Relaxed structures: Pnnm PtGe2(010) on P63mc AlN(10-10)

6 cells of PtGe2(010) on 7 of AlN(10-10), with [100] along [1-21-3]; the film is strained by +4.6% and +1.6% in the plane and −2.4% along its normal. The learned potential PET-MAD placed the film on the substrate, for up to three pairs of terminations. DFT then relaxed up to 6 Å on each side of the interface, with the rest of the substrate held and the rest of the film rigid, and the same atoms of each slab alone.

The interface (98 Al, 48 Ge, 98 N and 24 Pt atoms), relaxed in r2SCAN+rVV10:
268
Lattice="3.1016 4.9718 0 -15.5079 9.9436 0 0 0 43.2" pbc="T T F"
N -3.103 3.088 7.122
N -0.002 3.088 7.122
N -12.408 8.06 7.122
N -9.306 8.06 7.122
N -6.205 8.06 7.122
N -3.103 8.06 7.122
N -12.408 13.031 7.122
Al -6.206 4.838 7.319
Al -3.104 4.838 7.319
Al -0.003 4.838 7.319
Al -12.409 9.81 7.319
Al -9.308 9.81 7.319
Al -6.206 9.81 7.319
Al -12.409 14.782 7.319
Al -1.552 2.504 7.889
Al 1.55 2.504 7.889
Al -10.856 7.476 7.889
Al -7.755 7.476 7.889
Al -4.653 7.476 7.889
Al -1.552 7.476 7.889
Al -10.856 12.448 7.889
N -7.756 5.576 7.952
N -4.655 5.576 7.952
N -1.553 5.576 7.952
N 1.548 5.576 7.952
N -13.96 10.548 7.952
N -10.858 10.548 7.952
N -7.756 10.548 7.952
N -4.654 3.065 9.762
N -1.552 3.065 9.762
N 1.55 3.065 9.762
Al -4.654 4.949 9.798
Al -1.552 4.949 9.798
Al 1.55 4.949 9.798
N -10.857 8.037 9.762
N -7.755 8.037 9.762
N -4.653 8.036 9.762
Al -13.958 9.921 9.798
Al -10.857 9.921 9.798
Al -7.755 9.921 9.798
Al -4.654 9.921 9.798
N -10.857 13.008 9.762
N -0.002 0.586 10.648
Al -3.103 2.49 10.644
Al -0.001 2.49 10.644
N -6.205 5.558 10.648
N -3.103 5.558 10.648
N -0.002 5.558 10.648
Al -9.306 7.461 10.644
Al -6.204 7.461 10.644
Al -3.103 7.461 10.644
N -12.408 10.53 10.648
N -9.306 10.53 10.648
N -6.205 10.53 10.648
Al -12.407 12.433 10.644
Al -9.306 12.433 10.644
N -3.102 3.066 12.443
N 0 3.066 12.443
Al -6.203 4.963 12.443
Al -3.102 4.963 12.443
Al 0 4.963 12.443
N -12.406 8.038 12.443
N -9.305 8.038 12.443
N -6.203 8.038 12.443
N -3.102 8.038 12.443
Al -12.406 9.935 12.443
Al -9.305 9.935 12.443
Al -6.203 9.935 12.443
N -12.406 13.01 12.443
Al -12.406 14.907 12.443
Al -1.551 2.478 13.338
N -7.754 5.552 13.338
N -4.652 5.552 13.338
N -1.551 5.552 13.338
N 1.551 5.552 13.338
Al -10.855 7.449 13.338
Al -7.754 7.449 13.338
Al -4.652 7.449 13.338
Al -1.551 7.449 13.338
N -13.957 10.524 13.338
N -10.855 10.524 13.338
N -7.754 10.524 13.338
Al -13.957 12.421 13.338
Al -10.855 12.421 13.338
N -4.652 3.066 15.129
N -1.551 3.066 15.129
N 1.551 3.066 15.129
Al -4.652 4.963 15.129
Al -1.551 4.963 15.129
Al 1.551 4.963 15.129
N -10.855 8.038 15.129
N -7.754 8.038 15.129
N -4.652 8.038 15.129
Al -13.957 9.935 15.129
Al -10.855 9.935 15.129
Al -7.754 9.935 15.129
Al -4.652 9.935 15.129
N -10.855 13.01 15.129
N 0 0.58 16.024
Al -3.102 2.478 16.024
Al 0 2.478 16.024
N -6.203 5.552 16.024
N -3.102 5.552 16.024
N 0 5.552 16.024
Al -9.305 7.449 16.024
Al -6.203 7.449 16.024
Al -3.102 7.449 16.024
N -12.406 10.524 16.024
N -9.305 10.524 16.024
N -6.203 10.524 16.024
Al -12.406 12.421 16.024
Al -9.305 12.421 16.024
N -3.102 3.066 17.815
N 0 3.066 17.815
Al -6.203 4.963 17.815
Al -3.102 4.963 17.815
Al 0 4.963 17.815
N -12.406 8.038 17.815
N -9.305 8.038 17.815
N -6.203 8.038 17.815
N -3.102 8.038 17.815
Al -12.406 9.935 17.815
Al -9.305 9.935 17.815
Al -6.203 9.935 17.815
N -12.406 13.01 17.815
Al -12.406 14.907 17.815
Al -1.551 2.478 18.71
N -7.754 5.552 18.71
N -4.652 5.552 18.71
N -1.551 5.552 18.71
N 1.551 5.552 18.71
Al -10.855 7.449 18.71
Al -7.754 7.449 18.71
Al -4.652 7.449 18.71
Al -1.551 7.449 18.71
N -13.957 10.524 18.71
N -10.855 10.524 18.71
N -7.754 10.524 18.71
Al -13.957 12.421 18.71
Al -10.855 12.421 18.71
N -4.65 3.072 20.505
N -1.547 3.064 20.516
N 1.538 3.07 20.493
Al -4.647 4.973 20.517
Al -1.556 4.969 20.507
Al 1.538 4.966 20.494
N -10.844 8.036 20.517
N -7.738 8.048 20.499
N -4.645 8.034 20.502
Al -13.971 9.915 20.493
Al -10.861 9.935 20.526
Al -7.737 9.944 20.504
Al -4.64 9.933 20.497
N -10.886 12.992 20.491
Al -9.321 12.399 21.349
N -0.009 0.571 21.391
Al -3.109 2.487 21.397
Al 0.012 2.471 21.397
N -6.21 5.547 21.399
N -3.09 5.549 21.407
N -0.002 5.563 21.386
Al -6.2 7.44 21.394
Al -3.097 7.442 21.4
Al -9.27 7.473 21.426
N -12.449 10.508 21.395
N -9.286 10.511 21.393
N -6.175 10.547 21.384
Al -12.44 12.389 21.388
N -12.5 8.04 23.106
N -3.12 3.104 23.222
N 0.049 3.096 23.199
Al 3.039 4.911 23.154
Al -6.15 4.973 23.217
Al -0.017 4.986 23.185
N -6.185 8.066 23.171
N -3.079 8.052 23.203
Al -12.471 9.911 23.217
Al -9.27 9.97 23.239
Al -6.155 9.95 23.158
N -12.484 12.957 23.193
Al -3.116 5.002 23.264
N -9.218 8.079 23.257
N -10.887 10.451 23.948
Al -1.529 2.571 23.951
N -4.65 5.596 24.015
N 1.529 5.696 23.952
Al -4.648 7.391 24.019
Al -10.897 7.603 23.954
N -7.663 10.689 23.972
Al -10.902 12.267 23.974
N -7.72 5.54 24.122
N -1.528 5.545 24.067
Al -1.553 7.395 24.054
Al -7.661 7.482 24.222
N -14.081 10.416 24.154
Al -13.985 12.363 24.226
Ge 1.329 5.708 25.895
Ge -14.639 9.59 25.909
Ge -4.591 9.623 25.893
Ge -7.152 10.783 25.864
Ge -9.065 12.634 26.196
Pt -1.086 5.165 26.439
Pt -6.775 8.418 26.52
Pt -11.473 12.181 26.518
Pt 1.47 3.384 26.573
Pt -4.218 7.166 26.599
Ge -1.736 7.639 26.703
Pt -9.26 10.207 26.933
Ge -0.901 2.777 27.188
Ge -3.497 4.798 27.188
Ge -9.01 7.685 27.249
Ge -6.381 6.111 27.367
Ge -11.507 9.576 27.505
Ge -13.716 11.107 27.508
Ge -0.706 5.975 28.78
Ge -6.01 9.347 28.847
Ge 1.836 4.422 28.89
Ge -3.484 7.81 28.954
Ge -11.165 12.818 28.963
Ge -8.582 11.128 29.082
Pt -4.17 3.513 29.422
Pt -1.57 1.89 29.535
Pt -6.802 5.237 29.64
Pt -9.34 6.767 29.583
Pt -12.002 8.63 29.724
Pt -14.53 10.265 29.689
Ge -1.884 4.328 30.316
Ge -4.485 5.933 30.347
Ge 0.69 2.744 30.373
Ge -7.065 7.662 30.374
Ge -9.641 9.219 30.381
Ge -12.237 11.022 30.405
Ge 0.938 5.969 31.888
Ge -1.647 7.626 31.888
Ge -4.231 9.283 31.888
Ge -6.816 10.94 31.888
Ge -9.401 12.598 31.888
Ge -11.985 14.255 31.888
Pt 1.23 3.563 32.67
Pt -1.354 5.22 32.67
Pt -3.939 6.877 32.67
Pt -6.524 8.534 32.67
Pt -9.108 10.192 32.67
Pt -11.693 11.849 32.67
Ge -1.083 2.774 33.313
Ge -3.668 4.432 33.313
Ge -6.253 6.089 33.313
Ge -8.837 7.746 33.313
Ge -11.422 9.403 33.313
Ge -14.006 11.061 33.313
Ge 1.828 4.54 34.928
Ge -0.756 6.197 34.928
Ge -3.341 7.854 34.928
Ge -5.926 9.512 34.928
Ge -8.51 11.169 34.928
Ge -11.095 12.826 34.928
Pt -1.567 1.969 35.599
Pt -4.152 3.626 35.599
Pt -6.736 5.284 35.599
Pt -9.321 6.941 35.599
Pt -11.906 8.598 35.599
Pt -14.49 10.255 35.599
Ge 0.711 2.683 36.119
Ge -1.873 4.34 36.119
Ge -4.458 5.998 36.119
Ge -7.043 7.655 36.119
Ge -9.627 9.312 36.119
Ge -12.212 10.97 36.119

The strained slab of Pnnm PtGe2(010) alone (48 Ge and 24 Pt atoms), relaxed in r2SCAN+rVV10:
72
Lattice="3.1016 4.9718 0 -15.5079 9.9436 0 0 0 24" pbc="T T F"
Ge -1.498 7.473 6.915
Ge -12.162 14.326 6.918
Ge 0.941 5.949 7.024
Ge -6.825 10.908 7.047
Ge -9.555 12.565 7.75
Pt 1.125 3.607 7.807
Pt -1.253 5.127 7.806
Ge -4.169 9.109 7.75
Pt -3.608 6.654 7.88
Pt -6.599 8.615 7.857
Pt -8.994 10.138 7.863
Pt -12.004 12.062 7.868
Ge -1.111 2.708 8.416
Ge -3.593 4.261 8.4
Ge -6.046 6.212 8.41
Ge -8.84 7.719 8.385
Ge -11.39 9.639 8.412
Ge -14.162 11.049 8.404
Ge 1.733 4.405 10.038
Ge -0.82 6.039 10.036
Ge -3.333 7.682 10.105
Ge -5.992 9.378 10.099
Ge -8.584 11.038 10.101
Ge -11.237 12.752 10.104
Pt -1.633 1.851 10.729
Pt -4.135 3.475 10.742
Pt -6.771 5.175 10.66
Pt -9.38 6.832 10.719
Pt -11.977 8.51 10.658
Pt -14.615 10.203 10.744
Ge 0.665 2.658 11.498
Ge -1.887 4.295 11.5
Ge -4.483 5.918 11.487
Ge -7.077 7.584 11.489
Ge -9.687 9.255 11.491
Ge -12.28 10.919 11.486
Ge 0.924 5.93 13.008
Ge -1.661 7.587 13.008
Ge -4.246 9.244 13.008
Ge -6.83 10.901 13.008
Ge -9.415 12.559 13.008
Ge -12 14.216 13.008
Pt 1.216 3.523 13.789
Pt -1.369 5.181 13.789
Pt -3.953 6.838 13.789
Pt -6.538 8.495 13.789
Pt -9.122 10.153 13.789
Pt -11.707 11.81 13.789
Ge -1.097 2.735 14.433
Ge -3.682 4.393 14.433
Ge -6.267 6.05 14.433
Ge -8.851 7.707 14.433
Ge -11.436 9.364 14.433
Ge -14.021 11.022 14.433
Ge 1.814 4.501 16.048
Ge -0.771 6.158 16.048
Ge -3.355 7.815 16.048
Ge -5.94 9.473 16.048
Ge -8.524 11.13 16.048
Ge -11.109 12.787 16.048
Pt -1.581 1.93 16.719
Pt -4.166 3.587 16.719
Pt -6.75 5.244 16.719
Pt -9.335 6.902 16.719
Pt -11.92 8.559 16.719
Pt -14.504 10.216 16.719
Ge 0.697 2.644 17.238
Ge -1.888 4.301 17.238
Ge -4.472 5.959 17.238
Ge -7.057 7.616 17.238
Ge -9.642 9.273 17.238
Ge -12.226 10.93 17.238
